Relaxed structures from a DFT study of the C vacancy at the perfect 60° dislocation in C (Fd-3m)

They can include metastable forms and reference structures, such as a clean host or a free molecule. Learned potentials proposed many of the starting structures, and made any amorphous part.

The defect in the perfect supercell (C575, charge -3, net moment 1 μB), relaxed in r2SCAN:
575
Lattice="13.0796 -12.3316 0 13.0796 12.3316 0 0 0 10.0687" pbc="T T T"
C 13.084 -12.323 0
C 13.085 -10.786 0
C 14.536 -10.273 0
C 10.174 -8.737 0
C 14.537 -8.733 0
C 11.627 -8.222 0
C 15.989 -8.219 0
C 7.267 -6.681 0
C 11.627 -6.681 0
C 15.992 -6.678 -0.001
C 8.72 -6.167 0
C 13.081 -6.167 0
C 8.72 -4.626 0
C 13.08 -4.625 0
C 5.814 -4.111 0.001
C 10.173 -4.112 0
C 14.533 -4.111 -0.001
C 5.814 -2.57 0.001
C 10.174 -2.57 0
C 14.533 -2.569 0
C 23.266 -2.598 0.002
C 2.905 -2.057 0.001
C 7.267 -2.056 0.001
C 11.627 -2.056 0
C 15.987 -2.056 -0.001
C 2.906 -0.516 0.001
C 7.267 -0.515 0.001
C 11.627 -0.515 0.001
C 15.986 -0.514 0
C 24.718 -0.506 0
C 4.357 -0.003 0.001
C 8.72 0 0.001
C 13.08 0 0.001
C 17.44 0 -0.001
C 4.359 1.535 0.001
C 8.72 1.541 0.001
C 13.079 1.542 0.001
C 17.439 1.541 0
C 21.8 1.537 -0.001
C 5.807 2.048 0.001
C 10.174 2.055 0.002
C 14.532 2.056 0.001
C 18.893 2.056 -0.001
C 23.253 2.053 0
C 5.81 3.583 0.001
C 10.172 3.594 0.003
C 14.531 3.598 0.001
C 18.892 3.596 0
C 7.251 4.098 0.002
C 11.624 4.113 0.002
C 15.985 4.111 0.001
C 20.346 4.11 0
C 7.298 5.649 0.003
C 11.616 5.659 0.003
C 15.985 5.652 0.001
C 8.713 6.045 0.016
C 13.076 6.167 0.002
C 17.439 6.166 0.001
C 13.081 7.708 0.003
C 17.44 7.707 0.001
C 14.533 8.219 0.002
C 10.284 8.267 0.014
C 14.532 9.762 0.001
C 11.633 10.295 0.001
C 9.43 5.647 1.235
C 10.898 7.724 1.234
C 12.354 -10.276 1.259
C 12.354 -8.736 1.259
C 16.716 -8.734 1.259
C 9.447 -8.222 1.258
C 13.808 -8.221 1.258
C 9.447 -6.681 1.258
C 13.808 -6.68 1.258
C 18.176 -6.677 1.257
C 6.54 -6.166 1.259
C 10.9 -6.167 1.258
C 15.262 -6.166 1.258
C 6.54 -4.625 1.259
C 10.9 -4.626 1.258
C 15.261 -4.624 1.258
C 19.636 -4.619 1.251
C 7.994 -4.111 1.259
C 12.353 -4.112 1.258
C 16.714 -4.111 1.256
C 21.023 -4.076 1.321
C 3.634 -2.57 1.26
C 7.994 -2.57 1.259
C 12.353 -2.57 1.259
C 16.714 -2.569 1.257
C 21.073 -2.587 1.25
C 5.086 -2.056 1.26
C 9.447 -2.056 1.259
C 13.806 -2.056 1.258
C 18.168 -2.056 1.256
C 22.528 -2.067 1.251
C 0.729 -0.513 1.26
C 5.087 -0.516 1.259
C 9.447 -0.515 1.26
C 13.806 -0.514 1.259
C 18.166 -0.515 1.257
C 22.527 -0.524 1.256
C 2.18 0 1.26
C 6.539 -0.002 1.26
C 10.901 -0.001 1.26
C 15.26 0 1.258
C 19.62 -0.001 1.256
C 23.981 -0.002 1.257
C 2.182 1.542 1.259
C 6.539 1.538 1.26
C 10.9 1.539 1.261
C 15.259 1.542 1.259
C 19.619 1.54 1.257
C 23.98 1.539 1.259
C 3.634 2.055 1.259
C 7.993 2.054 1.261
C 12.352 2.056 1.26
C 16.712 2.056 1.258
C 21.073 2.053 1.257
C 7.993 3.593 1.26
C 12.35 3.598 1.259
C 16.712 3.597 1.259
C 21.073 3.595 1.258
C 5.089 4.109 1.258
C 9.455 4.097 1.275
C 13.805 4.112 1.26
C 18.166 4.111 1.258
C 13.803 5.654 1.259
C 18.166 5.652 1.259
C 6.552 6.168 1.252
C 10.887 6.174 1.252
C 15.258 6.166 1.26
C 15.261 7.707 1.261
C 12.367 8.217 1.274
C 16.714 8.22 1.26
C 12.356 9.764 1.26
C 13.807 10.277 1.261
C 13.08 -10.791 2.518
C 14.533 -10.277 2.518
C 10.174 -8.736 2.517
C 14.534 -8.735 2.517
C 11.627 -8.222 2.517
C 15.987 -8.221 2.517
C 7.267 -6.68 2.517
C 11.627 -6.681 2.517
C 15.989 -6.68 2.517
C 8.72 -6.167 2.517
C 13.08 -6.167 2.517
C 17.442 -6.166 2.515
C 8.72 -4.626 2.517
C 13.08 -4.625 2.517
C 17.437 -4.624 2.518
C 5.814 -4.111 2.518
C 10.173 -4.112 2.517
C 14.533 -4.112 2.516
C 18.885 -4.114 2.514
C 5.814 -2.57 2.518
C 10.173 -2.571 2.518
C 14.533 -2.57 2.517
C 18.893 -2.569 2.515
C 23.249 -2.574 2.511
C 2.908 -2.056 2.519
C 7.267 -2.056 2.518
C 11.627 -2.057 2.518
C 15.986 -2.056 2.516
C 20.346 -2.047 2.514
C 2.908 -0.514 2.518
C 7.267 -0.516 2.518
C 11.627 -0.516 2.518
C 15.986 -0.514 2.517
C 20.344 -0.511 2.518
C 24.706 -0.516 2.517
C 0 -0.001 2.518
C 4.36 0 2.518
C 8.72 -0.002 2.519
C 13.08 0 2.518
C 17.44 0 2.516
C 21.8 -0.002 2.515
C 4.361 1.541 2.518
C 8.72 1.538 2.52
C 13.079 1.541 2.518
C 17.439 1.542 2.517
C 21.8 1.539 2.516
C 10.177 2.048 2.525
C 5.814 2.055 2.518
C 14.532 2.056 2.518
C 18.893 2.056 2.516
C 23.253 2.054 2.517
C 5.816 3.598 2.517
C 10.175 3.583 2.523
C 14.531 3.598 2.518
C 18.892 3.597 2.517
C 7.268 4.112 2.517
C 11.624 4.111 2.519
C 15.985 4.111 2.518
C 20.346 4.11 2.517
C 7.27 5.657 2.511
C 11.619 5.657 2.511
C 15.985 5.653 2.518
C 8.72 6.168 2.503
C 13.078 6.168 2.519
C 17.439 6.166 2.518
C 8.714 7.711 2.486
C 13.092 7.71 2.522
C 17.441 7.707 2.518
C 10.171 8.22 2.503
C 14.54 8.22 2.525
C 14.535 9.763 2.519
C 11.626 10.275 2.517
C 12.353 -10.277 3.776
C 12.354 -8.736 3.776
C 16.714 -8.734 3.776
C 9.447 -8.222 3.776
C 13.807 -8.222 3.776
C 9.447 -6.681 3.776
C 13.807 -6.68 3.775
C 18.168 -6.678 3.775
C 6.54 -6.166 3.776
C 10.9 -6.167 3.776
C 15.26 -6.167 3.775
C 6.541 -4.625 3.776
C 10.899 -4.626 3.775
C 15.257 -4.624 3.776
C 19.619 -4.624 3.772
C 7.994 -4.112 3.776
C 12.352 -4.112 3.775
C 16.709 -4.112 3.775
C 21.078 -4.114 3.772
C 3.635 -2.569 3.777
C 7.994 -2.57 3.776
C 12.353 -2.571 3.776
C 16.712 -2.569 3.775
C 21.072 -2.569 3.771
C 5.088 -2.055 3.777
C 9.447 -2.057 3.776
C 13.806 -2.056 3.775
C 18.166 -2.055 3.774
C 22.526 -2.058 3.773
C 0.727 -0.514 3.777
C 5.088 -0.514 3.777
C 9.447 -0.516 3.777
C 13.806 -0.515 3.776
C 18.166 -0.513 3.775
C 22.525 -0.516 3.775
C 2.18 0 3.777
C 6.54 0 3.777
C 10.902 -0.004 3.779
C 15.259 0 3.775
C 19.619 0.004 3.775
C 23.979 -0.001 3.775
C 2.181 1.541 3.776
C 6.541 1.541 3.777
C 10.9 1.535 3.779
C 15.259 1.542 3.776
C 19.618 1.544 3.776
C 23.979 1.54 3.776
C 3.634 2.055 3.776
C 7.994 2.055 3.777
C 12.353 2.055 3.778
C 16.712 2.056 3.775
C 21.073 2.055 3.775
C 7.993 3.598 3.776
C 12.351 3.598 3.777
C 16.712 3.598 3.776
C 21.073 3.596 3.775
C 5.088 4.111 3.776
C 9.447 4.11 3.776
C 13.805 4.111 3.778
C 18.166 4.112 3.775
C 9.442 5.656 3.77
C 13.804 5.653 3.777
C 18.166 5.652 3.776
C 6.543 6.166 3.774
C 10.896 6.168 3.774
C 15.259 6.166 3.778
C 10.894 7.71 3.77
C 15.265 7.708 3.779
C 12.353 8.22 3.776
C 16.716 8.221 3.779
C 12.351 9.762 3.776
C 13.806 10.276 3.777
C 13.08 -10.791 5.035
C 14.533 -10.277 5.035
C 10.173 -8.736 5.034
C 14.534 -8.735 5.034
C 11.626 -8.222 5.034
C 15.987 -8.221 5.034
C 7.267 -6.68 5.034
C 11.627 -6.681 5.034
C 15.987 -6.679 5.034
C 8.72 -6.167 5.034
C 13.079 -6.167 5.034
C 17.441 -6.166 5.034
C 8.721 -4.626 5.035
C 13.078 -4.625 5.033
C 17.438 -4.624 5.032
C 5.816 -4.111 5.035
C 10.173 -4.112 5.035
C 14.528 -4.112 5.033
C 18.893 -4.112 5.032
C 5.815 -2.57 5.035
C 10.174 -2.571 5.035
C 14.531 -2.57 5.033
C 18.893 -2.569 5.033
C 23.25 -2.57 5.036
C 2.907 -2.056 5.035
C 7.267 -2.056 5.035
C 11.627 -2.058 5.035
C 15.985 -2.055 5.033
C 20.348 -2.055 5.032
C 2.907 -0.514 5.035
C 7.267 -0.514 5.035
C 11.627 -0.519 5.035
C 15.985 -0.513 5.033
C 20.345 -0.512 5.032
C 24.705 -0.516 5.035
C -0.001 -0.001 5.035
C 4.36 0 5.035
C 8.721 -0.001 5.035
C 13.08 -0.001 5.035
C 17.439 0.001 5.033
C 21.799 -0.001 5.034
C 4.361 1.542 5.035
C 8.72 1.541 5.036
C 13.079 1.541 5.035
C 17.438 1.543 5.033
C 21.799 1.54 5.034
C 5.814 2.056 5.035
C 10.174 2.054 5.036
C 14.532 2.056 5.035
C 18.891 2.06 5.033
C 23.253 2.054 5.034
C 5.815 3.598 5.035
C 10.17 3.599 5.037
C 14.531 3.598 5.036
C 18.891 3.599 5.033
C 7.268 4.112 5.036
C 11.624 4.113 5.037
C 15.985 4.111 5.035
C 20.346 4.111 5.034
C 7.267 5.655 5.036
C 11.62 5.656 5.038
C 15.986 5.652 5.035
C 8.72 6.168 5.037
C 13.076 6.167 5.037
C 17.44 6.166 5.035
C 8.715 7.711 5.032
C 13.076 7.709 5.037
C 17.444 7.708 5.035
C 10.171 8.22 5.037
C 14.533 8.221 5.036
C 14.533 9.762 5.036
C 11.625 10.274 5.036
C 12.353 -10.277 6.293
C 12.354 -8.736 6.293
C 16.715 -8.734 6.293
C 9.447 -8.222 6.293
C 13.807 -8.222 6.293
C 9.447 -6.681 6.293
C 13.807 -6.68 6.292
C 18.169 -6.678 6.294
C 6.54 -6.166 6.293
C 10.9 -6.167 6.293
C 15.259 -6.166 6.292
C 6.542 -4.625 6.293
C 10.9 -4.626 6.293
C 15.255 -4.624 6.289
C 19.617 -4.623 6.293
C 7.994 -4.112 6.293
C 12.352 -4.112 6.293
C 16.705 -4.112 6.289
C 21.076 -4.113 6.29
C 3.635 -2.569 6.293
C 7.994 -2.57 6.293
C 12.353 -2.571 6.293
C 16.71 -2.568 6.29
C 21.07 -2.567 6.293
C 5.087 -2.055 6.293
C 9.447 -2.057 6.293
C 13.806 -2.056 6.293
C 18.165 -2.054 6.292
C 22.525 -2.058 6.295
C 0.727 -0.515 6.294
C 5.088 -0.514 6.293
C 9.447 -0.516 6.293
C 13.806 -0.514 6.293
C 18.164 -0.512 6.29
C 22.525 -0.517 6.293
C 2.18 0 6.293
C 6.54 0 6.294
C 10.901 -0.003 6.292
C 15.259 0 6.293
C 19.617 0.008 6.289
C 23.979 -0.002 6.294
C 2.181 1.541 6.293
C 6.541 1.542 6.294
C 10.9 1.537 6.293
C 15.259 1.542 6.293
C 19.617 1.546 6.289
C 23.979 1.54 6.293
C 3.634 2.055 6.293
C 7.994 2.056 6.294
C 12.352 2.055 6.294
C 16.712 2.056 6.293
C 21.072 2.055 6.292
C 7.993 3.599 6.297
C 12.35 3.599 6.296
C 16.712 3.598 6.293
C 21.073 3.596 6.292
C 5.088 4.112 6.294
C 9.446 4.113 6.298
C 13.804 4.112 6.294
C 18.166 4.112 6.293
C 9.44 5.659 6.307
C 13.803 5.654 6.296
C 18.166 5.652 6.293
C 6.542 6.167 6.296
C 10.894 6.17 6.302
C 15.259 6.166 6.294
C 10.891 7.711 6.307
C 15.264 7.708 6.293
C 12.35 8.221 6.298
C 16.716 8.221 6.292
C 12.35 9.762 6.296
C 13.805 10.275 6.294
C 17.43 -4.621 7.542
C 18.875 -4.113 7.547
C 18.89 -2.567 7.548
C 20.342 -2.036 7.546
C 20.34 -0.506 7.542
C 10.176 2.05 7.548
C 14.538 8.22 7.548
C 13.08 -10.791 7.552
C 14.533 -10.276 7.552
C 10.174 -8.736 7.551
C 14.534 -8.735 7.551
C 11.627 -8.222 7.551
C 15.987 -8.221 7.552
C 7.267 -6.68 7.552
C 11.627 -6.681 7.551
C 15.989 -6.679 7.551
C 8.72 -6.167 7.552
C 13.08 -6.167 7.551
C 17.442 -6.164 7.552
C 8.721 -4.625 7.552
C 13.08 -4.625 7.551
C 5.814 -4.111 7.552
C 10.173 -4.112 7.552
C 14.532 -4.111 7.551
C 5.814 -2.57 7.552
C 10.174 -2.57 7.552
C 14.533 -2.569 7.551
C 23.246 -2.575 7.561
C 2.907 -2.056 7.552
C 7.267 -2.056 7.552
C 11.627 -2.057 7.552
C 15.986 -2.056 7.551
C 2.908 -0.514 7.552
C 7.267 -0.515 7.552
C 11.627 -0.516 7.552
C 15.986 -0.514 7.551
C 24.705 -0.517 7.553
C 0 -0.001 7.552
C 4.36 0 7.552
C 8.72 -0.001 7.552
C 13.08 0 7.552
C 17.439 0.001 7.551
C 21.798 -0.002 7.551
C 4.361 1.541 7.552
C 8.72 1.54 7.552
C 13.079 1.542 7.553
C 17.439 1.542 7.551
C 21.799 1.539 7.551
C 5.814 2.056 7.553
C 14.532 2.056 7.552
C 18.892 2.057 7.55
C 23.253 2.054 7.551
C 5.816 3.599 7.553
C 10.173 3.587 7.553
C 14.531 3.598 7.553
C 18.892 3.597 7.551
C 7.268 4.113 7.555
C 11.623 4.113 7.555
C 15.985 4.111 7.552
C 20.346 4.11 7.551
C 7.27 5.66 7.561
C 11.616 5.659 7.564
C 15.985 5.653 7.553
C 8.715 6.176 7.575
C 13.076 6.168 7.555
C 17.439 6.166 7.552
C 8.699 7.722 7.59
C 13.088 7.711 7.553
C 17.441 7.707 7.552
C 10.162 8.222 7.575
C 14.534 9.763 7.552
C 11.624 10.274 7.554
C 21.003 -4.06 8.74
C 12.354 -10.276 8.81
C 12.354 -8.736 8.81
C 16.716 -8.734 8.81
C 9.447 -8.222 8.81
C 13.808 -8.221 8.81
C 9.447 -6.681 8.81
C 13.808 -6.68 8.81
C 18.178 -6.675 8.812
C 6.54 -6.166 8.81
C 10.9 -6.167 8.81
C 15.262 -6.165 8.81
C 6.541 -4.625 8.81
C 10.9 -4.625 8.81
C 15.261 -4.624 8.809
C 19.637 -4.607 8.803
C 7.994 -4.111 8.81
C 12.353 -4.112 8.81
C 16.713 -4.111 8.808
C 3.634 -2.57 8.811
C 7.994 -2.57 8.811
C 12.353 -2.57 8.81
C 16.714 -2.569 8.809
C 21.062 -2.591 8.802
C 5.086 -2.056 8.81
C 9.447 -2.056 8.811
C 13.806 -2.056 8.81
C 18.167 -2.055 8.809
C 22.522 -2.071 8.817
C 0.729 -0.513 8.81
C 5.087 -0.516 8.811
C 9.447 -0.515 8.811
C 13.806 -0.514 8.81
C 18.166 -0.515 8.809
C 22.525 -0.526 8.811
C 2.18 0 8.81
C 6.54 -0.001 8.81
C 10.9 -0.001 8.811
C 15.259 0 8.81
C 19.619 0 8.807
C 23.98 -0.002 8.811
C 2.182 1.542 8.81
C 6.54 1.539 8.811
C 10.9 1.539 8.811
C 15.259 1.542 8.81
C 19.619 1.54 8.809
C 23.98 1.539 8.81
C 3.634 2.055 8.81
C 7.993 2.055 8.81
C 12.352 2.056 8.811
C 16.712 2.056 8.81
C 21.073 2.053 8.81
C 7.993 3.595 8.812
C 12.35 3.599 8.813
C 16.712 3.597 8.81
C 21.073 3.595 8.81
C 5.089 4.111 8.812
C 9.452 4.104 8.803
C 13.804 4.112 8.812
C 18.166 4.111 8.81
C 9.426 5.66 8.847
C 13.803 5.654 8.813
C 18.166 5.652 8.81
C 6.554 6.175 8.817
C 10.884 6.177 8.826
C 15.258 6.166 8.811
C 10.886 7.724 8.847
C 15.261 7.707 8.811
C 12.361 8.218 8.803
C 16.713 8.22 8.81
C 12.354 9.764 8.812
C 13.806 10.277 8.81
C 17.446 -6.164 10.068
C 17.447 -4.622 10.066
C 18.9 -4.11 10.064
C 18.897 -2.572 10.067
C 20.349 -2.062 10.063
C 20.346 -0.521 10.066
C 21.8 -0.007 10.067
